Relaxed point defects in Y2Te3 (Fddd)

Each is one defect in a periodic cell, named by the atoms that it adds and removes. Nearby atoms may have rearranged, and its site needn't be the most stable one. Unless it was free, the lattice is the bulk crystal's, which may come from another functional.

Y in place of one Te atom (Te35Y25, charge +5), loosely relaxed in r2SCAN+rVV10:
60
Lattice="0 -12.2554 0 0 -6.1277 13.0088 -13.0224 -6.1277 0" pbc="T T T"
Y -12.139 -16.825 0.848
Te -3.3 -13.786 1.018
Y -7.57 -10.764 1.026
Te -3.254 -7.667 1.016
Te -11.964 -7.598 0.981
Y -3.266 -4.601 1.002
Te -7.679 -13.859 1.116
Te -11.947 -13.811 1.054
Te -7.61 -7.657 1.058
Y -9.839 -7.847 3.031
Y -1.124 -13.795 3.176
Y -5.398 -13.74 3.164
Y -9.866 -13.598 3.181
Te -1.089 -10.724 3.165
Y -5.363 -7.738 3.161
Y -1.118 -7.654 3.204
Te -5.529 -4.61 3.216
Te -1.057 -4.594 3.156
Te -9.81 -10.72 3.263
Te -5.433 -10.738 3.261
Te -11.866 -19.837 5.258
Te -7.69 -7.612 5.275
Y -3.145 -4.587 5.335
Te -11.926 -13.889 5.366
Te -7.657 -13.832 5.369
Te -3.274 -13.778 5.363
Te -3.281 -7.65 5.375
Y -7.47 -16.86 5.53
Y -7.577 -10.709 5.45
Y -12.303 -16.881 5.553
Te -9.815 -16.818 7.486
Te -9.787 -10.741 7.52
Te -1.107 -4.563 7.549
Y -9.848 -19.951 7.608
Te -5.419 -16.869 7.582
Y -5.375 -13.695 7.615
Te -5.461 -10.662 7.565
Y -1.141 -7.628 7.584
Te -1.216 -10.737 7.675
Te -12.01 -19.896 9.709
Te -7.608 -19.902 9.691
Te -11.942 -13.791 9.701
Te -7.633 -13.799 9.686
Te -3.236 -13.778 9.725
Y -11.945 -10.733 9.674
Te -3.355 -7.632 9.705
Y -12.015 -16.832 9.818
Y -7.668 -16.843 9.827
Y -3.25 -16.841 9.753
Y -7.651 -10.729 9.76
Y -3.375 -10.686 9.813
Te -1.159 -16.821 11.835
Y -1.15 -7.676 11.829
Y -9.79 -19.926 11.857
Te -5.445 -16.878 11.879
Te -9.818 -16.838 11.927
Y -5.452 -13.785 11.861
Te -9.818 -10.752 11.922
Te -1.121 -10.743 11.911
Te -5.528 -10.709 11.96

Y in place of one Te atom (Te35Y25, charge -1, atomic moments summing to 1 μB), relaxed in r2SCAN+rVV10:
60
Lattice="0 -12.2554 0 0 -6.1277 13.0088 -13.0224 -6.1277 0" pbc="T T T"
Y -11.93 -16.879 1.097
Te -11.938 -13.797 1.105
Te -7.658 -13.816 1.144
Te -3.274 -13.794 1.086
Y -7.608 -10.734 1.071
Te -11.93 -7.709 1.102
Te -7.579 -7.653 1.115
Y -3.247 -4.62 1.076
Te -3.224 -7.689 1.159
Y -5.444 -13.811 3.244
Te -9.827 -10.763 3.208
Te -5.428 -10.75 3.225
Te -1.108 -10.738 3.228
Te -5.424 -4.619 3.232
Te -1.041 -4.622 3.195
Te -9.743 -16.874 3.268
Y -9.827 -13.848 3.307
Y -1.09 -13.778 3.252
Y -9.757 -7.67 3.255
Y -5.416 -7.686 3.28
Y -0.981 -7.718 3.332
Y -11.94 -16.893 5.393
Te -7.642 -13.82 5.441
Te -3.265 -13.799 5.418
Y -11.937 -10.737 5.425
Y -7.591 -10.741 5.399
Te -7.598 -7.678 5.444
Te -3.223 -7.679 5.424
Y -3.262 -4.617 5.405
Te -11.983 -19.941 5.474
Te -1.075 -10.744 7.546
Y -9.755 -19.928 7.601
Te -5.413 -16.88 7.58
Te -9.782 -16.83 7.555
Y -5.443 -13.809 7.599
Te -9.771 -10.828 7.583
Te -5.422 -10.741 7.571
Y -1.061 -7.71 7.563
Te -1.084 -4.599 7.584
Y -11.938 -16.874 9.734
Y -7.613 -16.887 9.709
Te -11.904 -13.801 9.728
Y -3.255 -10.752 9.722
Te -3.233 -7.668 9.717
Te -7.571 -19.957 9.769
Te -11.969 -19.937 9.752
Y -3.275 -16.865 9.791
Te -7.602 -13.815 9.797
Te -3.232 -13.813 9.758
Y -7.591 -10.754 9.758
Y -11.931 -10.733 9.787
Y -9.778 -19.947 11.907
Te -9.764 -16.867 11.896
Te -5.447 -16.902 11.899
Te -1.092 -16.856 11.931
Te -9.745 -10.77 11.93
Te -1.091 -10.75 11.895
Te -5.395 -10.739 11.891
Y -1.069 -7.674 11.922
Y -5.401 -13.826 11.964

Y in place of one Te atom (Te35Y25, charge -3), loosely relaxed in r2SCAN+rVV10:
60
Lattice="0 -12.2554 0 0 -6.1277 13.0088 -13.0224 -6.1277 0" pbc="T T T"
Y -11.917 -16.876 1.081
Te -11.938 -13.792 1.099
Te -7.647 -13.813 1.145
Te -3.27 -13.793 1.091
Y -7.629 -10.728 1.101
Te -11.922 -7.707 1.105
Te -7.585 -7.647 1.142
Y -3.235 -4.615 1.092
Te -3.227 -7.685 1.17
Te -9.848 -10.772 3.18
Te -5.443 -10.748 3.242
Te -1.094 -10.734 3.222
Te -5.413 -4.615 3.242
Te -1.024 -4.625 3.178
Te -9.737 -16.88 3.253
Y -9.837 -13.847 3.316
Y -5.447 -13.804 3.255
Y -1.067 -13.789 3.266
Y -9.784 -7.695 3.322
Y -5.427 -7.691 3.301
Y -0.963 -7.711 3.35
Y -11.925 -16.926 5.384
Te -7.647 -13.821 5.437
Te -3.261 -13.794 5.421
Y -11.922 -10.737 5.435
Y -7.668 -10.723 5.403
Te -3.218 -7.674 5.436
Y -3.209 -4.614 5.409
Te -12.022 -19.947 5.508
Te -7.585 -7.668 5.465
Te -9.775 -16.845 7.546
Te -5.429 -10.742 7.549
Te -1.069 -10.724 7.542
Y -1.03 -7.685 7.545
Y -9.777 -19.964 7.583
Te -5.415 -16.867 7.565
Y -5.449 -13.801 7.586
Te -9.776 -10.859 7.586
Te -1.078 -4.583 7.593
Y -11.924 -16.883 9.717
Y -7.609 -16.896 9.692
Te -11.898 -13.81 9.744
Y -7.627 -10.738 9.716
Y -3.277 -10.744 9.698
Te -3.212 -7.659 9.71
Te -7.563 -19.956 9.766
Te -11.984 -19.936 9.768
Y -3.252 -16.861 9.762
Te -7.594 -13.814 9.799
Te -3.253 -13.807 9.764
Y -11.918 -10.727 9.75
Y -9.777 -19.958 11.898
Te -9.758 -16.876 11.886
Te -5.456 -16.898 11.892
Te -1.09 -16.862 11.931
Te -9.731 -10.774 11.935
Te -5.397 -10.746 11.882
Te -1.109 -10.746 11.871
Y -1.059 -7.672 11.929
Y -5.42 -13.827 11.987

Y in place of one Te atom (Te35Y25, charge +2, atomic moments summing to 0.5 μB), loosely relaxed in r2SCAN+rVV10:
60
Lattice="0 -12.2554 0 0 -6.1277 13.0088 -13.0224 -6.1277 0" pbc="T T T"
Y -7.572 -10.772 1.036
Y -3.266 -4.646 1.049
Y -11.948 -16.896 1.108
Te -11.933 -13.823 1.118
Te -7.65 -13.845 1.118
Te -3.281 -13.821 1.062
Te -11.944 -7.718 1.102
Te -7.58 -7.694 1.077
Te -3.213 -7.714 1.127
Y -5.435 -13.842 3.232
Y -1.138 -13.784 3.217
Te -9.797 -10.784 3.244
Te -5.404 -10.777 3.208
Y -9.721 -7.669 3.183
Te -5.449 -4.648 3.209
Te -1.065 -4.636 3.224
Te -9.768 -16.894 3.302
Y -9.778 -13.879 3.267
Te -1.118 -10.76 3.261
Y -5.409 -7.709 3.251
Y -1.031 -7.743 3.288
Te -11.939 -19.976 5.424
Y -11.967 -16.871 5.423
Te -7.631 -13.839 5.426
Te -3.267 -13.835 5.407
Y -11.955 -10.796 5.4
Y -7.501 -10.774 5.391
Te -7.606 -7.71 5.407
Te -3.237 -7.709 5.408
Y -3.339 -4.647 5.39
Y -9.713 -19.922 7.627
Te -9.788 -16.857 7.56
Te -5.413 -16.923 7.599
Y -5.435 -13.843 7.599
Te -9.782 -10.826 7.574
Te -5.438 -10.761 7.606
Te -1.08 -10.796 7.563
Y -1.104 -7.765 7.571
Te -1.078 -4.646 7.574
Te -11.952 -19.967 9.73
Y -7.61 -16.896 9.733
Te -11.916 -13.821 9.695
Te -3.218 -13.845 9.74
Y -3.24 -10.788 9.745
Te -3.254 -7.697 9.714
Te -7.571 -19.985 9.768
Y -11.946 -16.894 9.76
Y -3.299 -16.895 9.811
Te -7.614 -13.841 9.775
Y -11.943 -10.768 9.843
Y -7.557 -10.8 9.814
Y -9.785 -19.96 11.913
Te -9.766 -16.884 11.91
Te -5.433 -16.928 11.91
Te -1.102 -16.882 11.932
Y -5.385 -13.847 11.929
Te -9.756 -10.79 11.934
Te -5.406 -10.758 11.908
Te -1.078 -10.785 11.918
Y -1.076 -7.71 11.907

Y in place of one Te atom (Te35Y25, charge +4, atomic moments summing to 0.4 μB), loosely relaxed in r2SCAN+rVV10:
60
Lattice="0 -12.2554 0 0 -6.1277 13.0088 -13.0224 -6.1277 0" pbc="T T T"
Y -12.083 -16.831 0.913
Te -3.29 -13.783 1.023
Y -7.6 -10.748 1.04
Te -3.263 -7.665 1.02
Te -11.959 -7.614 1.013
Y -3.263 -4.597 0.994
Te -11.956 -13.802 1.056
Te -7.669 -13.843 1.107
Te -7.625 -7.645 1.074
Y -9.847 -7.786 3.109
Y -1.116 -13.782 3.199
Y -9.865 -13.696 3.201
Y -5.402 -13.739 3.157
Te -1.096 -10.716 3.181
Y -5.379 -7.731 3.164
Y -1.118 -7.652 3.211
Te -5.533 -4.605 3.196
Te -1.082 -4.588 3.168
Te -9.816 -10.733 3.255
Te -5.439 -10.735 3.26
Te -11.914 -19.871 5.322
Te -7.667 -7.627 5.323
Y -3.182 -4.589 5.343
Y -12.114 -16.845 5.435
Y -7.608 -16.85 5.415
Te -11.952 -13.811 5.379
Te -7.647 -13.811 5.375
Te -3.289 -13.78 5.365
Y -7.605 -10.719 5.434
Te -3.292 -7.652 5.374
Te -5.485 -16.866 7.534
Te -9.806 -16.821 7.54
Te -9.792 -10.744 7.538
Y -9.855 -19.954 7.613
Y -5.396 -13.717 7.606
Te -5.464 -10.678 7.552
Te -1.127 -10.739 7.585
Y -1.129 -7.646 7.571
Te -1.127 -4.571 7.558
Te -12.014 -19.898 9.722
Te -7.613 -19.903 9.701
Y -3.269 -16.86 9.748
Te -11.938 -13.788 9.707
Te -7.641 -13.795 9.697
Te -3.248 -13.795 9.721
Y -11.957 -10.731 9.694
Y -3.313 -10.709 9.741
Te -3.338 -7.65 9.708
Y -12.007 -16.832 9.793
Y -7.655 -16.845 9.823
Y -7.639 -10.724 9.755
Y -1.132 -7.672 11.841
Y -9.794 -19.923 11.871
Te -5.445 -16.869 11.894
Te -9.82 -16.836 11.922
Te -1.147 -16.83 11.862
Y -5.462 -13.779 11.871
Te -9.807 -10.746 11.918
Te -5.478 -10.704 11.908
Te -1.117 -10.743 11.898

Y in place of one Te atom (Te35Y25, charge -2, atomic moments summing to 0.5 μB), loosely relaxed in r2SCAN+rVV10:
60
Lattice="0 -12.2554 0 0 -6.1277 13.0088 -13.0224 -6.1277 0" pbc="T T T"
Y -11.916 -16.883 1.108
Te -11.939 -13.798 1.101
Te -7.642 -13.809 1.139
Te -3.267 -13.791 1.084
Y -7.628 -10.723 1.082
Te -11.924 -7.714 1.104
Te -7.581 -7.638 1.133
Y -3.236 -4.614 1.079
Te -3.228 -7.685 1.163
Y -5.444 -13.806 3.242
Te -9.839 -10.779 3.188
Te -5.444 -10.748 3.233
Te -1.102 -10.734 3.223
Te -5.414 -4.615 3.233
Te -1.035 -4.623 3.191
Te -9.731 -16.884 3.261
Y -9.827 -13.857 3.304
Y -1.075 -13.781 3.258
Y -9.774 -7.694 3.296
Y -5.421 -7.691 3.29
Y -0.972 -7.714 3.337
Y -11.93 -16.925 5.381
Te -7.637 -13.825 5.433
Te -3.268 -13.792 5.419
Y -11.92 -10.732 5.42
Y -7.636 -10.73 5.395
Te -3.219 -7.669 5.433
Y -3.243 -4.614 5.4
Te -12.01 -19.946 5.493
Te -7.587 -7.672 5.461
Te -9.783 -16.837 7.544
Te -1.073 -10.734 7.542
Y -9.775 -19.952 7.588
Te -5.402 -16.873 7.58
Y -5.449 -13.801 7.592
Te -9.774 -10.86 7.587
Te -5.439 -10.737 7.567
Y -1.036 -7.694 7.554
Te -1.078 -4.587 7.589
Y -11.929 -16.876 9.722
Y -7.624 -16.897 9.694
Te -11.895 -13.802 9.737
Y -3.262 -10.743 9.709
Te -3.215 -7.658 9.71
Te -7.57 -19.958 9.765
Te -11.981 -19.934 9.764
Y -3.267 -16.858 9.796
Te -7.599 -13.816 9.796
Te -3.245 -13.806 9.762
Y -11.921 -10.725 9.782
Y -7.608 -10.746 9.752
Y -9.779 -19.947 11.904
Te -9.765 -16.863 11.889
Te -5.462 -16.906 11.892
Te -1.086 -16.859 11.934
Te -9.741 -10.768 11.935
Te -1.098 -10.756 11.882
Te -5.398 -10.743 11.886
Y -1.057 -7.676 11.927
Y -5.417 -13.83 11.977
